Relaxed surfaces of MgHg2 (I4/mmm)

Miller indices refer to the conventional cell with roughly a = 3.9 Å, c = 8.7 Å. A slab's termination, or an adsorbate's site, needn't be the most stable one. Unless it was free, the lattice is the bulk crystal's, which may come from another functional.

A (110) slab (12 Hg and 6 Mg atoms), relaxed in r2SCAN:
18
Lattice="5.1482 0 0 -2.2448 4.633 0 0 0 27.9888" pbc="T T F"
Hg 2.698 1.535 7.079
Hg 0.205 3.098 7.079
Mg 0 0 7.297
Mg 1.452 2.316 9.873
Hg 3.907 0.778 9.95
Hg -1.003 3.855 9.95
Mg 0 0 12.646
Hg 2.68 1.547 12.646
Hg 0.223 3.086 12.646
Hg 3.92 0.77 15.343
Mg 1.452 2.316 15.343
Hg -1.017 3.863 15.343
Hg 2.693 1.539 18.038
Hg 0.21 3.094 18.038
Mg 0 0 18.116
Mg 1.452 2.316 20.692
Hg 3.902 0.781 20.91
Hg -0.998 3.852 20.91

A (211) slab (18 Hg and 9 Mg atoms), relaxed in r2SCAN:
27
Lattice="5.1482 0 0 0.7931 7.4678 0 0 0 29.0172" pbc="T T F"
Hg 4.422 2.94 7.251
Mg 1.935 4.346 7.945
Hg 4.473 5.839 8.163
Hg 1.865 7.211 8.738
Mg 3.564 1.117 9.351
Hg 0.944 2.505 9.952
Hg 3.449 3.937 10.635
Mg 0.772 5.354 11.12
Hg 3.235 6.806 11.632
Hg 4.922 0.757 12.21
Mg 2.261 2.206 12.786
Hg 4.741 3.682 13.401
Hg 2.036 5.152 13.968
Mg 4.49 6.621 14.509
Hg 1.002 0.623 15.049
Hg 3.445 2.093 15.617
Mg 0.777 3.568 16.231
Hg 3.264 5.017 16.807
Hg 5.744 6.437 17.385
Mg 2.266 0.42 17.897
Hg 4.737 1.837 18.382
Hg 2.094 3.269 19.065
Mg 4.622 4.658 19.666
Hg 1.966 6.032 20.279
Hg 4.506 7.403 20.854
Mg 1.103 1.429 21.072
Hg 3.764 2.834 21.766

A (111) slab (20 Hg and 10 Mg atoms), relaxed in r2SCAN with the first 12 atoms held:
30
Lattice="5.4675 0 0 -2.7338 9.143 0 0 0 26.9276" pbc="T T F"
Hg 0 8.899 11.073
Hg 0 1.137 11.506
Mg 2.734 2.528 11.942
Hg 0 3.919 12.377
Hg 2.734 5.3 12.81
Mg 0 6.691 13.246
Hg 2.734 8.082 13.682
Hg 2.734 0.319 14.114
Mg 0 1.711 14.55
Hg 2.734 3.102 14.986
Hg 0 4.482 15.419
Mg 2.734 5.873 15.855
Hg 0.992 5.346 7.071
Hg -1.834 6.748 7.433
Mg 0.537 8.251 8.197
Hg 0.37 0.474 8.34
Hg 3.01 1.938 8.645
Mg 0.213 3.27 9.237
Hg 2.956 4.649 9.697
Hg 0.182 6.066 10.227
Mg 2.824 7.466 10.637
Hg -0.023 7.311 16.301
Hg 2.71 8.742 16.589
Mg 2.711 0.965 17.292
Hg -0.055 2.409 17.804
Hg 2.664 3.705 18.161
Mg -0.099 5.242 18.386
Hg 2.643 6.445 19.06
Mg 0.031 0.071 19.399
Hg -0.005 8.085 19.453
